Relaxed structures: P63/mmc Ta2GaC(0001) on P6/mmm Li3N(10-10)

5 cells of Ta2GaC(0001) on 3 of Li3N(10-10), with [1-100] along [1-21-3]; the film is strained by +4.1% and −3.5% in the plane and −0.3% along its normal. The learned potential PET-MAD placed the film on the substrate, for up to three pairs of terminations. DFT then relaxed up to 6 Å on each side of the interface, with the rest of the substrate held and the rest of the film rigid, and the same atoms of each slab alone.

The interface (10 C, 10 Ga, 72 Li, 24 N and 20 Ta atoms), relaxed in r2SCAN+rVV10:
136
Lattice="3.6106 3.8532 0 -7.2212 3.8532 0 0 0 50.4" pbc="T T F"
Li 0.003 1.922 6.813
Li -3.608 5.775 6.813
Li 0.003 5.775 6.813
Li -5.412 3.852 7.813
Li -1.801 3.852 7.813
Li 1.809 3.852 7.813
N -1.806 1.925 7.866
N -5.417 5.778 7.866
N -1.806 5.778 7.866
Li -0.003 1.924 8.903
Li -3.614 5.777 8.903
Li -0.003 5.777 8.903
Li -1.811 1.928 9.925
Li 1.8 1.928 9.925
Li -1.811 5.781 9.925
Li 0.001 0.002 10.966
N -3.611 1.928 10.965
N 0 1.928 10.965
Li -3.61 3.855 10.966
Li 0.001 3.855 10.966
N -3.611 5.781 10.965
Li -1.805 1.927 11.991
Li 1.805 1.927 11.991
Li -1.805 5.78 11.991
Li -3.611 1.927 13.034
Li 0 1.927 13.034
Li -3.611 5.78 13.034
N -1.805 1.927 14.076
N 1.805 1.927 14.076
Li -5.416 3.853 14.076
Li -1.805 3.853 14.076
Li 1.805 3.853 14.076
N -1.805 5.78 14.076
Li -3.611 1.927 15.118
Li 0 1.927 15.118
Li -3.611 5.78 15.118
Li -1.805 1.927 16.16
Li 1.805 1.927 16.16
Li -1.805 5.78 16.16
Li 0 0 17.203
N -3.611 1.927 17.203
N 0 1.927 17.203
Li -3.611 3.853 17.203
Li 0 3.853 17.203
N -3.611 5.78 17.203
Li -1.805 1.927 18.245
Li 1.805 1.927 18.245
Li -1.805 5.78 18.245
Li -3.611 1.927 19.287
Li 0 1.927 19.287
Li -3.611 5.78 19.287
N -1.805 1.927 20.33
N 1.805 1.927 20.33
Li -5.416 3.853 20.33
Li -1.805 3.853 20.33
Li 1.805 3.853 20.33
N -1.805 5.78 20.33
Li -3.611 1.927 21.372
Li 0 1.927 21.372
Li -3.611 5.78 21.372
Li -1.805 1.927 22.414
Li 1.805 1.927 22.414
Li -1.805 5.78 22.414
Li 0 0 23.457
N -3.611 1.927 23.457
N 0 1.927 23.457
Li -3.611 3.853 23.457
Li 0 3.853 23.457
N -3.611 5.78 23.457
Li -1.805 1.927 24.499
Li 1.805 1.927 24.499
Li -1.805 5.78 24.499
Li -3.611 1.927 25.541
Li 0 1.927 25.541
Li -3.611 5.78 25.541
Li -5.277 3.835 26.114
Li 1.685 3.776 26.263
N -5.487 5.659 26.446
N -1.803 1.824 26.545
N -1.777 5.798 26.512
Li -1.772 3.825 26.669
Li -0.242 0.879 27.547
Li -3.851 5.585 27.674
Li -3.392 1.827 27.772
Li -2.146 6.883 28.093
Li 1.415 2.652 28.229
N -3.963 7.093 28.948
Li -1.311 2.302 29.135
Li 1.736 4.034 29.991
Li 0.411 0.68 30.08
N 0.356 2.622 30.112
Li -3.521 3.513 30.091
Li -0.582 4.402 30.076
N -2.809 1.83 30.185
Li -4.921 5.802 30.157
Li -2.733 6.197 30.184
Ta 0.173 2.541 32.049
Ta -2.76 1.809 32.098
Ta 3.067 3.342 32.544
Ta -4.891 4.127 32.495
Ta -2.065 4.878 32.513
C -1.534 3.08 33.524
C 1.328 3.865 33.543
C 0.621 0.806 33.65
C -0.807 6.162 33.611
C -3.724 5.419 33.709
Ta -1.092 1.38 34.783
Ta -0.306 4.394 34.789
Ta 1.779 2.108 34.85
Ta -3.219 3.595 34.859
Ta -2.51 6.699 34.909
Ga -2.771 1.886 36.995
Ga 0.118 2.656 36.995
Ga 3.006 3.427 36.995
Ga -4.937 4.198 36.995
Ga -2.049 4.968 36.995
Ta -1.071 1.303 39.135
Ta 1.817 2.074 39.135
Ta -3.238 3.615 39.135
Ta -0.349 4.386 39.135
Ta -2.515 6.698 39.135
C 0.619 0.776 40.382
C -1.548 3.088 40.382
C 1.341 3.859 40.382
C -3.714 5.4 40.382
C -0.825 6.17 40.382
Ta -2.745 1.788 41.618
Ta 0.143 2.558 41.618
Ta 3.032 3.329 41.618
Ta -4.912 4.1 41.618
Ta -2.023 4.87 41.618
Ga -1.054 1.248 43.744
Ga 1.835 2.019 43.744
Ga -3.22 3.56 43.744
Ga -0.332 4.33 43.744
Ga -2.498 6.642 43.744

The strained slab of P63/mmc Ta2GaC(0001) alone (10 C, 10 Ga and 20 Ta atoms), relaxed in r2SCAN+rVV10:
40
Lattice="3.6106 3.8532 0 -7.2212 3.8532 0 0 0 25.6" pbc="T T F"
Ta -2.797 1.728 7.155
Ta 0.092 2.499 7.155
Ta 2.98 3.269 7.155
Ta -4.963 4.04 7.155
Ta -2.075 4.811 7.155
C 0.572 0.721 8.329
C -1.594 3.033 8.329
C 1.294 3.803 8.329
C -3.761 5.344 8.329
C -0.872 6.115 8.329
Ta -1.116 1.256 9.579
Ta 1.773 2.026 9.579
Ta -3.282 3.568 9.579
Ta -0.394 4.338 9.579
Ta -2.56 6.65 9.579
Ga -2.814 1.819 11.738
Ga 0.075 2.589 11.738
Ga 2.963 3.36 11.738
Ga -4.98 4.131 11.738
Ga -2.092 4.901 11.738
Ta -1.114 1.236 13.879
Ta 1.774 2.007 13.879
Ta -3.281 3.548 13.879
Ta -0.392 4.319 13.879
Ta -2.558 6.631 13.879
C 0.576 0.709 15.126
C -1.591 3.021 15.126
C 1.298 3.792 15.126
C -3.757 5.333 15.126
C -0.869 6.104 15.126
Ta -2.788 1.721 16.362
Ta 0.1 2.492 16.362
Ta 2.989 3.262 16.362
Ta -4.955 4.033 16.362
Ta -2.066 4.803 16.362
Ga -1.097 1.181 18.487
Ga 1.792 1.952 18.487
Ga -3.263 3.493 18.487
Ga -0.375 4.264 18.487
Ga -2.541 6.575 18.487

The interface (10 C, 10 Ga, 72 Li, 24 N and 20 Ta atoms), relaxed in r2SCAN+rVV10:
136
Lattice="3.6106 3.8532 0 -7.2212 3.8532 0 0 0 50.4" pbc="T T F"
Li 0.003 1.922 6.85
Li -3.608 5.775 6.85
Li 0.003 5.775 6.85
Li -5.412 3.852 7.85
Li -1.801 3.852 7.85
Li 1.809 3.852 7.85
N -1.806 1.925 7.903
N -5.417 5.778 7.903
N -1.806 5.778 7.903
Li -0.003 1.924 8.939
Li -3.614 5.777 8.939
Li -0.003 5.777 8.939
Li -1.811 1.928 9.962
Li 1.8 1.928 9.962
Li -1.811 5.781 9.962
Li 0.001 0.002 11.003
N -3.611 1.928 11.002
N 0 1.928 11.002
Li -3.61 3.855 11.003
Li 0.001 3.855 11.003
N -3.611 5.781 11.002
Li -1.805 1.927 12.028
Li 1.805 1.927 12.028
Li -1.805 5.78 12.028
Li -3.611 1.927 13.07
Li 0 1.927 13.07
Li -3.611 5.78 13.07
N -1.805 1.927 14.113
N 1.805 1.927 14.113
Li -5.416 3.853 14.113
Li -1.805 3.853 14.113
Li 1.805 3.853 14.113
N -1.805 5.78 14.113
Li -3.611 1.927 15.155
Li 0 1.927 15.155
Li -3.611 5.78 15.155
Li -1.805 1.927 16.197
Li 1.805 1.927 16.197
Li -1.805 5.78 16.197
Li 0 0 17.24
N -3.611 1.927 17.24
N 0 1.927 17.24
Li -3.611 3.853 17.24
Li 0 3.853 17.24
N -3.611 5.78 17.24
Li -1.805 1.927 18.282
Li 1.805 1.927 18.282
Li -1.805 5.78 18.282
Li -3.611 1.927 19.324
Li 0 1.927 19.324
Li -3.611 5.78 19.324
N -1.805 1.927 20.366
N 1.805 1.927 20.366
Li -5.416 3.853 20.366
Li -1.805 3.853 20.366
Li 1.805 3.853 20.366
N -1.805 5.78 20.366
Li -3.611 1.927 21.409
Li 0 1.927 21.409
Li -3.611 5.78 21.409
Li -1.805 1.927 22.451
Li 1.805 1.927 22.451
Li -1.805 5.78 22.451
Li 0 0 23.493
N -3.611 1.927 23.493
N 0 1.927 23.493
Li -3.611 3.853 23.493
Li 0 3.853 23.493
N -3.611 5.78 23.493
Li -1.805 1.927 24.536
Li 1.805 1.927 24.536
Li -1.805 5.78 24.536
Li -3.611 1.927 25.578
Li 0 1.927 25.578
Li -3.611 5.78 25.578
N -1.752 1.886 26.503
Li 1.81 3.83 26.503
Li -5.464 3.83 26.616
Li -1.738 3.817 26.562
N -1.844 5.743 26.551
N 1.786 1.915 26.665
Li -3.193 1.846 27.748
Li -0.222 1.797 27.739
Li -3.622 5.58 27.686
Li -1.619 5.773 28.436
Li 1.741 2.249 28.614
Li -1.771 1.822 29.63
N -0.02 5.685 29.635
N -3.57 5.748 29.748
N 0.107 1.817 29.913
Li -3.44 3.763 29.922
Li -3.652 7.623 29.869
Li -0.059 3.791 29.987
Li -1.692 5.79 30.447
Li -5.36 5.286 30.51
Li -3.24 1.755 31.628
Ga -3.549 5.875 31.817
Ga -0.202 1.851 31.888
Ga -4.78 3.611 32.34
Ga 1.729 3.593 32.256
Ga -1.848 3.98 32.291
Ta -5.205 5.411 34.332
Ta -2.293 6.094 34.349
Ta -0.856 0.772 34.431
Ta -0.124 3.793 34.372
Ta -3.062 3.033 34.475
C -1.333 2.518 35.635
C 1.555 3.296 35.638
C -6.39 4.055 35.588
C -3.526 4.816 35.594
C -0.646 5.554 35.629
Ta -4.734 3.514 36.843
Ta -3.981 6.58 36.834
Ta 0.354 1.975 36.862
Ta -1.83 4.293 36.855
Ta 1.067 5.054 36.866
Ga -0.847 0.631 38.987
Ga -3.013 2.943 38.987
Ga -0.125 3.713 38.987
Ga -5.18 5.255 38.987
Ga -2.291 6.025 38.987
Ta 0.338 1.984 41.109
Ta -4.716 3.526 41.109
Ta -1.828 4.296 41.109
Ta 1.06 5.067 41.109
Ta -3.994 6.608 41.109
C -1.349 2.513 42.344
C 1.54 3.284 42.344
C -6.403 4.054 42.344
C -3.515 4.825 42.344
C -0.626 5.596 42.344
Ta -0.869 0.713 43.611
Ta -3.035 3.024 43.611
Ta -0.147 3.795 43.611
Ta -5.201 5.336 43.611
Ta -2.313 6.107 43.611

The strained slab of P63/mmc Ta2GaC(0001) alone (10 C, 10 Ga and 20 Ta atoms), relaxed in r2SCAN+rVV10:
40
Lattice="3.6106 3.8532 0 -7.2212 3.8532 0 0 0 25.6" pbc="T T F"
Ga 0.299 2.048 7.077
Ga -4.757 3.586 7.077
Ga -1.869 4.361 7.077
Ga 1.017 5.127 7.077
Ga -4.038 6.672 7.077
Ta -0.889 0.732 9.286
Ta -3.055 3.044 9.286
Ta -0.167 3.814 9.287
Ta -5.222 5.356 9.286
Ta -2.333 6.127 9.286
C -1.364 2.493 10.501
C 1.524 3.263 10.501
C -6.419 4.034 10.501
C -3.531 4.804 10.501
C -0.642 5.575 10.501
Ta 0.325 1.951 11.73
Ta -4.73 3.493 11.73
Ta -1.842 4.263 11.73
Ta 1.047 5.034 11.73
Ta -4.008 6.575 11.73
Ga -0.863 0.619 13.864
Ga -3.03 2.931 13.864
Ga -0.141 3.701 13.864
Ga -5.196 5.243 13.864
Ga -2.308 6.013 13.864
Ta 0.322 1.973 15.985
Ta -4.733 3.514 15.985
Ta -1.845 4.285 15.985
Ta 1.044 5.055 15.985
Ta -4.011 6.597 15.985
C -1.365 2.501 17.22
C 1.524 3.272 17.22
C -6.42 4.043 17.22
C -3.531 4.813 17.22
C -0.643 5.584 17.22
Ta -0.885 0.701 18.487
Ta -3.051 3.013 18.487
Ta -0.163 3.783 18.487
Ta -5.218 5.325 18.487
Ta -2.329 6.095 18.487
